Relaxed structures: F-43m ZnTe(100) on Pnma CuSbS2(001)

6 cells of ZnTe(100) on 5 of CuSbS2(001), with [010] along [100]; the film is strained by +3.2% and −0.7% in the plane and −1.3% along its normal. The learned potential PET-MAD placed the film on the substrate, for up to three pairs of terminations. DFT then relaxed up to 6 Å on each side of the interface, with the rest of the substrate held and the rest of the film rigid, and the same atoms of each slab alone.

The interface (40 Cu, 80 S, 40 Sb, 36 Te and 36 Zn atoms), relaxed in r2SCAN+rVV10:
232
Lattice="0 6.0424 0 -18.8441 0 0 0 0 60.48" pbc="T T F"
Sb -17.896 4.495 7.816
Sb -14.128 4.495 7.816
Sb -10.359 4.495 7.816
Sb -6.59 4.495 7.816
Sb -2.821 4.495 7.816
S -17.897 0.781 8.195
S -14.128 0.781 8.195
S -10.359 0.781 8.195
S -6.591 0.781 8.195
S -2.822 0.781 8.195
Cu -16.01 1.495 9.263
Cu -12.241 1.495 9.263
Cu -8.473 1.495 9.263
Cu -4.704 1.495 9.263
Cu -0.935 1.495 9.263
S -16.014 3.757 9.393
S -12.245 3.757 9.393
S -8.476 3.757 9.393
S -4.707 3.757 9.393
S -0.938 3.757 9.393
S -16.022 0.765 11.429
S -12.253 0.765 11.429
S -8.484 0.765 11.429
S -4.715 0.765 11.429
S -0.946 0.765 11.429
Cu -16.018 4.528 11.528
Cu -12.25 4.528 11.528
Cu -8.481 4.528 11.528
Cu -4.712 4.528 11.528
Cu -0.943 4.528 11.528
S -17.902 3.774 12.587
S -14.133 3.774 12.587
S -10.364 3.774 12.587
S -6.595 3.774 12.587
S -2.827 3.774 12.587
Sb -17.902 1.37 13.071
Sb -14.133 1.37 13.071
Sb -10.364 1.37 13.071
Sb -6.595 1.37 13.071
Sb -2.827 1.37 13.071
Sb -16.018 4.672 14.904
Sb -12.249 4.672 14.904
Sb -8.48 4.672 14.904
Sb -4.711 4.672 14.904
Sb -0.942 4.672 14.904
S -16.018 2.269 15.388
S -12.249 2.269 15.388
S -8.48 2.269 15.388
S -4.711 2.269 15.388
S -0.942 2.269 15.388
Cu -17.902 1.515 16.472
Cu -14.133 1.515 16.472
Cu -10.364 1.515 16.472
Cu -6.595 1.515 16.472
Cu -2.827 1.515 16.472
S -17.902 5.284 16.558
S -14.133 5.284 16.558
S -10.364 5.284 16.558
S -6.595 5.284 16.558
S -2.827 5.284 16.558
S -17.902 2.263 18.625
S -14.133 2.263 18.625
S -10.364 2.263 18.625
S -6.595 2.263 18.625
S -2.827 2.263 18.625
Cu -17.902 4.536 18.711
Cu -14.133 4.536 18.711
Cu -10.364 4.536 18.711
Cu -6.595 4.536 18.711
Cu -2.827 4.536 18.711
S -16.018 5.29 19.794
S -12.249 5.29 19.794
S -8.48 5.29 19.794
S -4.711 5.29 19.794
S -0.942 5.29 19.794
Sb -16.018 1.651 20.279
Sb -12.249 1.651 20.279
Sb -8.48 1.651 20.279
Sb -4.711 1.651 20.279
Sb -0.942 1.651 20.279
Sb -17.902 4.391 22.112
Sb -14.133 4.391 22.112
Sb -10.364 4.391 22.112
Sb -6.595 4.391 22.112
Sb -2.827 4.391 22.112
S -17.902 0.752 22.596
S -14.133 0.752 22.596
S -10.364 0.752 22.596
S -6.595 0.752 22.596
S -2.827 0.752 22.596
Cu -16.018 1.506 23.679
Cu -12.249 1.506 23.679
Cu -8.48 1.506 23.679
Cu -4.711 1.506 23.679
Cu -0.942 1.506 23.679
S -16.018 3.78 23.766
S -12.249 3.78 23.766
S -8.48 3.78 23.766
S -4.711 3.78 23.766
S -0.942 3.78 23.766
S -16.018 0.758 25.832
S -12.249 0.758 25.832
S -8.48 0.758 25.832
S -4.711 0.758 25.832
S -0.942 0.758 25.832
Cu -16.018 4.527 25.918
Cu -12.249 4.527 25.918
Cu -8.48 4.527 25.918
Cu -4.711 4.527 25.918
Cu -0.942 4.527 25.918
S -17.902 3.774 27.002
S -14.133 3.774 27.002
S -10.364 3.774 27.002
S -6.595 3.774 27.002
S -2.827 3.774 27.002
Sb -17.902 1.37 27.486
Sb -14.133 1.37 27.486
Sb -10.364 1.37 27.486
Sb -6.595 1.37 27.486
Sb -2.827 1.37 27.486
Sb -16.018 4.672 29.319
Sb -12.249 4.672 29.319
Sb -8.48 4.672 29.319
Sb -4.711 4.672 29.319
Sb -0.942 4.672 29.319
S -16.018 2.269 29.803
S -12.249 2.269 29.803
S -8.48 2.269 29.803
S -4.711 2.269 29.803
S -0.942 2.269 29.803
Cu -17.901 1.516 30.894
Cu -14.135 1.506 30.884
Cu -10.363 1.51 30.899
Cu -6.593 1.498 30.855
Cu -2.832 1.502 30.858
S -2.825 5.284 30.949
S -17.897 5.285 30.973
S -14.131 5.273 31.018
S -10.366 5.28 30.955
S -6.592 5.276 30.975
S -17.928 2.328 33.005
S -14.123 2.285 33.027
S -10.321 2.257 33.035
S -6.581 2.317 32.953
S -2.847 2.304 32.961
Cu -10.307 4.513 33.087
Cu -2.788 4.555 33.1
Cu -14.093 4.548 33.239
Cu -17.952 4.588 33.159
Cu -6.59 4.572 33.161
S -4.666 5.338 34.136
S -8.476 5.218 34.226
S -16.049 5.315 34.228
S -12.139 5.281 34.236
S -0.986 5.281 34.232
Sb -4.711 1.75 34.51
Sb -16.061 1.715 34.557
Sb -8.376 1.52 34.671
Sb -0.971 1.593 34.721
Sb -12.206 1.695 34.652
Zn -11.354 4.904 36.473
Zn -16.834 5.041 36.46
Zn -4.694 4.973 36.451
Te -3.015 3.336 37.431
Te -9.545 3.403 37.443
Te -18.653 0.475 37.499
Te -6.407 0.549 37.459
Te -15.416 3.318 37.627
Te -12.775 0.587 37.696
Zn -4.719 1.993 38.995
Zn -7.954 4.971 38.956
Zn -1.558 4.964 38.961
Zn -17.195 2.035 39.071
Zn -11.021 1.991 39.088
Zn -14.163 4.976 39.204
Te -9.429 0.462 40.535
Te -3.125 0.456 40.485
Te -18.838 3.5 40.523
Te -6.309 3.509 40.49
Te -15.724 0.481 40.612
Te -12.549 3.488 40.619
Zn -14.133 1.98 42.043
Zn -7.852 1.98 42.043
Zn -1.57 1.98 42.043
Zn -17.274 5.001 42.043
Zn -10.992 5.001 42.043
Zn -4.711 5.001 42.043
Te -12.563 0.469 43.544
Te -6.281 0.469 43.544
Te 0 0.469 43.544
Te -15.703 3.49 43.544
Te -9.422 3.49 43.544
Te -3.141 3.49 43.544
Zn -17.274 1.98 45.045
Zn -10.992 1.98 45.045
Zn -4.711 1.98 45.045
Zn -14.133 5.001 45.045
Zn -7.852 5.001 45.045
Zn -1.57 5.001 45.045
Te -15.703 0.469 46.546
Te -9.422 0.469 46.546
Te -3.141 0.469 46.546
Te -12.563 3.49 46.546
Te -6.281 3.49 46.546
Te 0 3.49 46.546
Zn -14.133 1.98 48.047
Zn -7.852 1.98 48.047
Zn -1.57 1.98 48.047
Zn -17.274 5.001 48.047
Zn -10.992 5.001 48.047
Zn -4.711 5.001 48.047
Te -12.571 0.48 49.55
Te -6.289 0.48 49.55
Te -0.008 0.48 49.55
Te -15.693 3.481 49.55
Te -9.412 3.481 49.55
Te -3.131 3.481 49.55
Zn -17.276 1.981 51.071
Zn -10.995 1.981 51.071
Zn -4.714 1.981 51.071
Zn -14.133 5.003 51.067
Zn -7.851 5.003 51.067
Zn -1.57 5.003 51.067
Te -15.882 0.285 52.641
Te -9.601 0.285 52.641
Te -3.319 0.285 52.641
Te -18.661 3.683 52.642
Te -12.38 3.683 52.642
Te -6.099 3.683 52.642
Zn -14.137 1.989 52.685
Zn -7.855 1.989 52.685
Zn -1.574 1.989 52.685

The strained slab of F-43m ZnTe(100) alone (36 Te and 36 Zn atoms), relaxed in r2SCAN+rVV10:
72
Lattice="0 6.0424 0 -18.8441 0 0 0 0 28.8" pbc="T T F"
Te -12.741 0.664 6.807
Te -6.461 0.664 6.808
Te -0.178 0.663 6.81
Te -15.521 3.305 6.806
Te -9.239 3.306 6.804
Te -2.96 3.306 6.804
Zn -17.276 5.002 6.768
Zn -10.993 5.004 6.765
Zn -4.712 5.006 6.765
Zn -17.268 1.982 8.379
Zn -10.987 1.982 8.378
Zn -4.706 1.981 8.378
Zn -14.129 5.003 8.372
Zn -7.849 5.003 8.372
Zn -1.568 5.003 8.372
Te -15.706 0.46 9.897
Te -9.425 0.461 9.898
Te -3.143 0.46 9.898
Te -18.833 3.504 9.897
Te -12.551 3.503 9.897
Te -6.27 3.503 9.896
Zn -14.129 1.981 11.393
Zn -7.848 1.981 11.393
Zn -1.566 1.981 11.393
Zn -17.27 5.003 11.393
Zn -10.988 5.003 11.393
Zn -4.707 5.003 11.393
Te -18.84 0.471 12.894
Te -12.559 0.471 12.894
Te -6.277 0.471 12.894
Te -15.699 3.492 12.894
Te -9.418 3.492 12.894
Te -3.137 3.492 12.894
Zn -17.27 1.981 14.395
Zn -10.988 1.981 14.395
Zn -4.707 1.981 14.395
Zn -14.129 5.003 14.395
Zn -7.848 5.003 14.395
Zn -1.566 5.003 14.395
Te -15.699 0.471 15.896
Te -9.418 0.471 15.896
Te -3.137 0.471 15.896
Te -18.84 3.492 15.896
Te -12.559 3.492 15.896
Te -6.277 3.492 15.896
Zn -14.129 1.981 17.397
Zn -7.848 1.981 17.397
Zn -1.566 1.981 17.397
Zn -17.27 5.003 17.397
Zn -10.988 5.003 17.397
Zn -4.707 5.003 17.397
Te -12.567 0.482 18.9
Te -6.285 0.482 18.9
Te -0.004 0.482 18.9
Te -15.689 3.482 18.9
Te -9.408 3.482 18.9
Te -3.127 3.482 18.9
Zn -17.272 1.983 20.421
Zn -10.991 1.983 20.421
Zn -4.71 1.983 20.421
Zn -14.129 5.004 20.417
Zn -7.847 5.004 20.417
Zn -1.566 5.004 20.417
Te -15.878 0.287 21.991
Te -9.597 0.287 21.991
Te -3.315 0.287 21.991
Zn -14.133 1.991 22.035
Zn -7.851 1.991 22.035
Zn -1.57 1.991 22.035
Te -18.657 3.684 21.992
Te -12.376 3.684 21.992
Te -6.095 3.684 21.992

The interface (40 Cu, 80 S, 40 Sb, 36 Te and 36 Zn atoms), relaxed in r2SCAN+rVV10:
232
Lattice="0 6.0424 0 -18.8441 0 0 0 0 60.48" pbc="T T F"
S -17.903 2.344 7.82
S -14.134 2.344 7.82
S -10.365 2.344 7.82
S -6.596 2.344 7.82
S -2.828 2.344 7.82
Cu -17.899 4.447 8.486
Cu -14.13 4.447 8.486
Cu -10.361 4.447 8.486
Cu -6.593 4.447 8.486
Cu -2.824 4.447 8.486
S -16.015 5.472 8.912
S -12.246 5.472 8.912
S -8.477 5.472 8.912
S -4.709 5.472 8.912
S -0.94 5.472 8.912
Sb -16.017 1.808 9.463
Sb -12.248 1.808 9.463
Sb -8.48 1.808 9.463
Sb -4.711 1.808 9.463
Sb -0.942 1.808 9.463
Sb -17.904 4.441 11.445
Sb -14.135 4.441 11.445
Sb -10.367 4.441 11.445
Sb -6.598 4.441 11.445
Sb -2.829 4.441 11.445
S -17.902 0.787 11.905
S -14.133 0.787 11.905
S -10.364 0.787 11.905
S -6.596 0.787 11.905
S -2.827 0.787 11.905
Cu -16.018 1.506 12.971
Cu -12.249 1.506 12.971
Cu -8.48 1.506 12.971
Cu -4.711 1.506 12.971
Cu -0.942 1.506 12.971
S -16.018 3.78 13.057
S -12.249 3.78 13.057
S -8.48 3.78 13.057
S -4.711 3.78 13.057
S -0.942 3.78 13.057
S -16.018 0.758 15.124
S -12.249 0.758 15.124
S -8.48 0.758 15.124
S -4.711 0.758 15.124
S -0.942 0.758 15.124
Cu -16.018 4.527 15.21
Cu -12.249 4.527 15.21
Cu -8.48 4.527 15.21
Cu -4.711 4.527 15.21
Cu -0.942 4.527 15.21
S -17.902 3.774 16.294
S -14.133 3.774 16.294
S -10.364 3.774 16.294
S -6.595 3.774 16.294
S -2.827 3.774 16.294
Sb -17.902 1.37 16.778
Sb -14.133 1.37 16.778
Sb -10.364 1.37 16.778
Sb -6.595 1.37 16.778
Sb -2.827 1.37 16.778
Sb -16.018 4.672 18.611
Sb -12.249 4.672 18.611
Sb -8.48 4.672 18.611
Sb -4.711 4.672 18.611
Sb -0.942 4.672 18.611
S -16.018 2.269 19.095
S -12.249 2.269 19.095
S -8.48 2.269 19.095
S -4.711 2.269 19.095
S -0.942 2.269 19.095
Cu -17.902 1.515 20.179
Cu -14.133 1.515 20.179
Cu -10.364 1.515 20.179
Cu -6.595 1.515 20.179
Cu -2.827 1.515 20.179
S -17.902 5.284 20.265
S -14.133 5.284 20.265
S -10.364 5.284 20.265
S -6.595 5.284 20.265
S -2.827 5.284 20.265
S -17.902 2.263 22.331
S -14.133 2.263 22.331
S -10.364 2.263 22.331
S -6.595 2.263 22.331
S -2.827 2.263 22.331
Cu -17.902 4.536 22.418
Cu -14.133 4.536 22.418
Cu -10.364 4.536 22.418
Cu -6.595 4.536 22.418
Cu -2.827 4.536 22.418
S -16.018 5.29 23.501
S -12.249 5.29 23.501
S -8.48 5.29 23.501
S -4.711 5.29 23.501
S -0.942 5.29 23.501
Sb -16.018 1.651 23.985
Sb -12.249 1.651 23.985
Sb -8.48 1.651 23.985
Sb -4.711 1.651 23.985
Sb -0.942 1.651 23.985
Sb -17.902 4.391 25.818
Sb -14.133 4.391 25.818
Sb -10.364 4.391 25.818
Sb -6.595 4.391 25.818
Sb -2.827 4.391 25.818
S -17.902 0.752 26.303
S -14.133 0.752 26.303
S -10.364 0.752 26.303
S -6.595 0.752 26.303
S -2.827 0.752 26.303
Cu -16.018 1.506 27.386
Cu -12.249 1.506 27.386
Cu -8.48 1.506 27.386
Cu -4.711 1.506 27.386
Cu -0.942 1.506 27.386
S -16.018 3.78 27.472
S -12.249 3.78 27.472
S -8.48 3.78 27.472
S -4.711 3.78 27.472
S -0.942 3.78 27.472
S -16.018 0.758 29.539
S -12.249 0.758 29.539
S -8.48 0.758 29.539
S -4.711 0.758 29.539
S -0.942 0.758 29.539
Cu -16.018 4.527 29.625
Cu -12.249 4.527 29.625
Cu -8.48 4.527 29.625
Cu -4.711 4.527 29.625
Cu -0.942 4.527 29.625
S -17.928 3.78 30.638
S -14.115 3.82 30.705
S -10.366 3.796 30.727
S -6.614 3.807 30.712
S -2.803 3.781 30.66
Sb -10.355 1.411 31.149
Sb -17.907 1.427 31.186
Sb -14.141 1.441 31.172
Sb -6.573 1.431 31.189
Sb -2.824 1.411 31.177
Sb -4.576 4.833 32.902
Sb -16.117 4.863 32.875
Sb -8.509 4.709 33.246
Sb -12.279 4.8 33.209
S -16.142 2.449 33.389
S -4.54 2.412 33.445
Sb -0.98 4.737 33.442
S -8.523 2.356 33.832
Cu -14.186 1.609 34.041
Cu -6.484 1.528 34.065
S -12.253 2.603 34.312
S -14.321 5.464 34.521
S -0.893 2.569 34.581
S -6.406 5.357 34.574
S -2.972 5.442 34.8
S -17.77 5.487 34.769
S -10.423 5.418 34.916
Cu -17.625 1.722 34.98
Cu -2.973 1.679 34.981
Cu -10.271 1.615 35.079
Zn -18.448 3.788 36.545
Zn -11.777 3.952 36.578
Zn -5.821 4.067 36.884
Te -16.616 2.213 37.423
Te -4.076 2.318 37.354
Te -10.24 2.229 37.628
Te -13.515 5.52 37.584
Te -1.127 5.538 37.598
Te -7.572 5.639 37.687
Zn -5.674 0.86 39.04
Zn -15.066 3.893 38.969
Zn -2.545 3.864 39.031
Zn -18.225 0.833 39.052
Zn -11.941 0.845 39.138
Zn -8.81 3.88 39.167
Te -16.66 5.351 40.539
Te -4.13 5.372 40.543
Te -13.557 2.374 40.558
Te -7.222 2.358 40.592
Te -0.982 2.356 40.551
Te -10.404 5.367 40.632
Zn -15.113 0.848 42.066
Zn -8.832 0.848 42.066
Zn -2.55 0.848 42.066
Zn -18.253 3.869 42.066
Zn -11.972 3.869 42.066
Zn -5.691 3.869 42.066
Te -16.683 2.358 43.567
Te -10.402 2.358 43.567
Te -4.12 2.358 43.567
Te -13.543 5.38 43.567
Te -7.261 5.38 43.567
Te -0.98 5.38 43.567
Zn -18.253 0.848 45.068
Zn -11.972 0.848 45.068
Zn -5.691 0.848 45.068
Zn -15.113 3.869 45.068
Zn -8.832 3.869 45.068
Zn -2.55 3.869 45.068
Te -13.543 2.358 46.569
Te -7.261 2.358 46.569
Te -0.98 2.358 46.569
Te -16.683 5.38 46.569
Te -10.402 5.38 46.569
Te -4.12 5.38 46.569
Zn -15.113 0.848 48.07
Zn -8.832 0.848 48.07
Zn -2.55 0.848 48.07
Zn -18.253 3.869 48.07
Zn -11.972 3.869 48.07
Zn -5.691 3.869 48.07
Te -16.673 2.349 49.573
Te -10.392 2.349 49.573
Te -4.11 2.349 49.573
Te -13.551 5.391 49.573
Te -7.269 5.391 49.573
Te -0.988 5.391 49.573
Zn -18.256 0.849 51.094
Zn -11.975 0.849 51.094
Zn -5.693 0.849 51.094
Zn -15.113 3.87 51.09
Zn -8.831 3.87 51.09
Zn -2.55 3.87 51.09
Zn -15.116 0.857 52.708
Zn -8.835 0.857 52.708
Zn -2.554 0.857 52.708
Te -13.36 2.551 52.665
Te -7.078 2.551 52.665
Te -0.797 2.551 52.665
Te -16.862 5.196 52.664
Te -10.581 5.196 52.664
Te -4.299 5.196 52.664

The interface (40 Cu, 80 S, 40 Sb, 36 Te and 36 Zn atoms), relaxed in r2SCAN+rVV10:
232
Lattice="0 6.0424 0 -18.8441 0 0 0 0 61.44" pbc="T T F"
S -17.903 2.344 6.917
S -14.134 2.344 6.917
S -10.365 2.344 6.917
S -6.596 2.344 6.917
S -2.828 2.344 6.917
Cu -17.899 4.447 7.582
Cu -14.13 4.447 7.582
Cu -10.361 4.447 7.582
Cu -6.593 4.447 7.582
Cu -2.824 4.447 7.582
S -16.015 5.472 8.008
S -12.246 5.472 8.008
S -8.477 5.472 8.008
S -4.709 5.472 8.008
S -0.94 5.472 8.008
Sb -16.017 1.808 8.559
Sb -12.248 1.808 8.559
Sb -8.48 1.808 8.559
Sb -4.711 1.808 8.559
Sb -0.942 1.808 8.559
Sb -17.904 4.441 10.541
Sb -14.135 4.441 10.541
Sb -10.367 4.441 10.541
Sb -6.598 4.441 10.541
Sb -2.829 4.441 10.541
S -17.902 0.787 11.002
S -14.133 0.787 11.002
S -10.364 0.787 11.002
S -6.596 0.787 11.002
S -2.827 0.787 11.002
Cu -16.018 1.506 12.067
Cu -12.249 1.506 12.067
Cu -8.48 1.506 12.067
Cu -4.711 1.506 12.067
Cu -0.942 1.506 12.067
S -16.018 3.78 12.153
S -12.249 3.78 12.153
S -8.48 3.78 12.153
S -4.711 3.78 12.153
S -0.942 3.78 12.153
S -16.018 0.758 14.22
S -12.249 0.758 14.22
S -8.48 0.758 14.22
S -4.711 0.758 14.22
S -0.942 0.758 14.22
Cu -16.018 4.527 14.306
Cu -12.249 4.527 14.306
Cu -8.48 4.527 14.306
Cu -4.711 4.527 14.306
Cu -0.942 4.527 14.306
S -17.902 3.774 15.39
S -14.133 3.774 15.39
S -10.364 3.774 15.39
S -6.595 3.774 15.39
S -2.827 3.774 15.39
Sb -17.902 1.37 15.874
Sb -14.133 1.37 15.874
Sb -10.364 1.37 15.874
Sb -6.595 1.37 15.874
Sb -2.827 1.37 15.874
Sb -16.018 4.672 17.707
Sb -12.249 4.672 17.707
Sb -8.48 4.672 17.707
Sb -4.711 4.672 17.707
Sb -0.942 4.672 17.707
S -16.018 2.269 18.191
S -12.249 2.269 18.191
S -8.48 2.269 18.191
S -4.711 2.269 18.191
S -0.942 2.269 18.191
Cu -17.902 1.515 19.275
Cu -14.133 1.515 19.275
Cu -10.364 1.515 19.275
Cu -6.595 1.515 19.275
Cu -2.827 1.515 19.275
S -17.902 5.284 19.361
S -14.133 5.284 19.361
S -10.364 5.284 19.361
S -6.595 5.284 19.361
S -2.827 5.284 19.361
S -17.902 2.263 21.428
S -14.133 2.263 21.428
S -10.364 2.263 21.428
S -6.595 2.263 21.428
S -2.827 2.263 21.428
Cu -17.902 4.536 21.514
Cu -14.133 4.536 21.514
Cu -10.364 4.536 21.514
Cu -6.595 4.536 21.514
Cu -2.827 4.536 21.514
S -16.018 5.29 22.597
S -12.249 5.29 22.597
S -8.48 5.29 22.597
S -4.711 5.29 22.597
S -0.942 5.29 22.597
Sb -16.018 1.651 23.082
Sb -12.249 1.651 23.082
Sb -8.48 1.651 23.082
Sb -4.711 1.651 23.082
Sb -0.942 1.651 23.082
Sb -17.902 4.391 24.915
Sb -14.133 4.391 24.915
Sb -10.364 4.391 24.915
Sb -6.595 4.391 24.915
Sb -2.827 4.391 24.915
S -17.902 0.752 25.399
S -14.133 0.752 25.399
S -10.364 0.752 25.399
S -6.595 0.752 25.399
S -2.827 0.752 25.399
Cu -16.018 1.506 26.482
Cu -12.249 1.506 26.482
Cu -8.48 1.506 26.482
Cu -4.711 1.506 26.482
Cu -0.942 1.506 26.482
S -16.018 3.78 26.569
S -12.249 3.78 26.569
S -8.48 3.78 26.569
S -4.711 3.78 26.569
S -0.942 3.78 26.569
S -16.018 0.758 28.635
S -12.249 0.758 28.635
S -8.48 0.758 28.635
S -4.711 0.758 28.635
S -0.942 0.758 28.635
Cu -16.018 4.527 28.721
Cu -12.249 4.527 28.721
Cu -8.48 4.527 28.721
Cu -4.711 4.527 28.721
Cu -0.942 4.527 28.721
S -17.901 3.808 29.815
S -14.137 3.804 29.804
S -10.356 3.806 29.807
S -6.605 3.803 29.82
S -2.826 3.805 29.809
Sb -14.133 1.405 30.229
Sb -6.602 1.405 30.249
Sb -2.823 1.407 30.245
Sb -17.9 1.417 30.29
Sb -10.364 1.419 30.29
Sb -16.021 4.745 32.215
Sb -0.947 4.745 32.218
Sb -12.238 4.78 32.211
Sb -4.73 4.777 32.212
Sb -8.507 4.711 32.306
S -12.195 2.336 32.523
S -4.741 2.342 32.557
S -0.892 2.333 32.674
S -16.076 2.355 32.742
S -8.584 2.338 32.905
Cu -14.122 1.408 33.139
Cu -2.829 1.4 33.218
Cu -6.619 1.471 33.456
Cu -17.899 1.509 33.776
Cu -10.487 1.488 33.819
S -17.895 5.31 33.845
S -14.121 5.328 33.855
S -10.4 5.285 33.921
S -6.588 5.307 33.888
S -2.836 5.299 33.865
Te -11.804 2.447 35.939
Te -5.262 2.03 35.967
Te -18.446 2.601 36.068
Zn -12.756 1.045 37.786
Zn -16.792 3.255 37.837
Zn -0.301 1.025 37.889
Zn -6.527 1.062 37.871
Zn -10.474 3.303 37.875
Zn -4.257 3.304 37.865
Te -14.81 2.148 39.146
Te -8.529 2.17 39.203
Te -2.288 2.178 39.241
Te -17.938 5.206 39.261
Te -11.669 5.215 39.256
Te -5.415 5.191 39.279
Zn -16.38 0.694 40.746
Zn -13.307 3.706 40.724
Zn -0.733 3.709 40.738
Zn -10.101 0.685 40.756
Zn -3.828 0.677 40.757
Zn -7.008 3.706 40.758
Te -17.98 2.195 42.244
Te -11.698 2.195 42.244
Te -5.417 2.195 42.244
Te -14.839 5.216 42.244
Te -8.557 5.216 42.244
Te -2.276 5.216 42.244
Zn -13.268 0.684 43.745
Zn -6.987 0.684 43.745
Zn -0.706 0.684 43.745
Zn -16.409 3.706 43.745
Zn -10.128 3.706 43.745
Zn -3.846 3.706 43.745
Te -14.839 2.195 45.246
Te -8.557 2.195 45.246
Te -2.276 2.195 45.246
Te -17.98 5.216 45.246
Te -11.698 5.216 45.246
Te -5.417 5.216 45.246
Zn -16.409 0.684 46.747
Zn -10.128 0.684 46.747
Zn -3.846 0.684 46.747
Zn -13.268 3.706 46.747
Zn -6.987 3.706 46.747
Zn -0.706 3.706 46.747
Te -17.98 2.195 48.248
Te -11.698 2.195 48.248
Te -5.417 2.195 48.248
Te -14.839 5.216 48.248
Te -8.557 5.216 48.248
Te -2.276 5.216 48.248
Zn -13.249 0.697 49.739
Zn -6.968 0.697 49.739
Zn -0.686 0.697 49.739
Zn -16.431 3.695 49.74
Zn -10.15 3.695 49.74
Zn -3.868 3.695 49.74
Te -14.838 2.196 51.24
Te -8.557 2.196 51.24
Te -2.275 2.196 51.24
Te -17.976 5.223 51.279
Te -11.694 5.223 51.279
Te -5.413 5.223 51.279
Zn -15.988 0.278 52.628
Zn -9.707 0.278 52.628
Zn -3.425 0.278 52.628
Zn -13.689 4.129 52.618
Zn -7.407 4.129 52.618
Zn -1.126 4.129 52.618
Te -14.851 5.207 54.541
Te -8.57 5.207 54.541
Te -2.289 5.207 54.541

The strained slab of F-43m ZnTe(100) alone (36 Te and 36 Zn atoms), relaxed in r2SCAN+rVV10:
72
Lattice="0 6.0424 0 -18.8441 0 0 0 0 32" pbc="T T F"
Te -17.984 2.203 6.693
Te -11.702 2.202 6.694
Te -5.422 2.204 6.693
Zn -12.845 1.103 8.607
Zn -6.564 1.103 8.607
Zn -0.283 1.103 8.607
Zn -16.833 3.296 8.606
Zn -10.551 3.296 8.607
Zn -4.269 3.296 8.606
Te -14.84 2.199 9.964
Te -8.558 2.199 9.964
Te -2.277 2.199 9.964
Te -17.98 5.221 10.01
Te -11.699 5.221 10.01
Te -5.417 5.221 10.01
Zn -16.386 0.679 11.504
Zn -10.105 0.679 11.504
Zn -3.824 0.679 11.504
Zn -13.292 3.717 11.503
Zn -7.01 3.717 11.503
Zn -0.729 3.717 11.503
Te -17.98 2.198 13
Te -11.698 2.198 13
Te -5.417 2.198 13
Te -14.839 5.219 13
Te -8.557 5.219 13
Te -2.276 5.219 13
Zn -13.268 0.688 14.501
Zn -6.987 0.688 14.501
Zn -0.706 0.688 14.501
Zn -16.409 3.709 14.501
Zn -10.128 3.709 14.501
Zn -3.846 3.709 14.501
Te -14.839 2.198 16.002
Te -8.557 2.198 16.002
Te -2.276 2.198 16.002
Te -17.98 5.219 16.002
Te -11.698 5.219 16.002
Te -5.417 5.219 16.002
Zn -16.409 0.688 17.503
Zn -10.128 0.688 17.503
Zn -3.846 0.688 17.503
Zn -13.268 3.709 17.503
Zn -6.987 3.709 17.503
Zn -0.706 3.709 17.503
Te -17.98 2.198 19.004
Te -11.698 2.198 19.004
Te -5.417 2.198 19.004
Te -14.839 5.219 19.004
Te -8.557 5.219 19.004
Te -2.276 5.219 19.004
Zn -13.249 0.7 20.495
Zn -6.968 0.7 20.495
Zn -0.686 0.7 20.495
Zn -16.431 3.698 20.495
Zn -10.15 3.698 20.495
Zn -3.868 3.698 20.495
Te -14.838 2.199 21.996
Te -8.557 2.199 21.996
Te -2.275 2.199 21.996
Te -17.976 5.226 22.034
Te -11.694 5.226 22.034
Te -5.413 5.226 22.034
Zn -15.988 0.281 23.384
Zn -9.707 0.281 23.384
Zn -3.425 0.281 23.384
Zn -13.689 4.133 23.374
Zn -7.407 4.133 23.374
Zn -1.126 4.133 23.374
Te -14.851 5.21 25.297
Te -8.57 5.21 25.297
Te -2.289 5.21 25.297
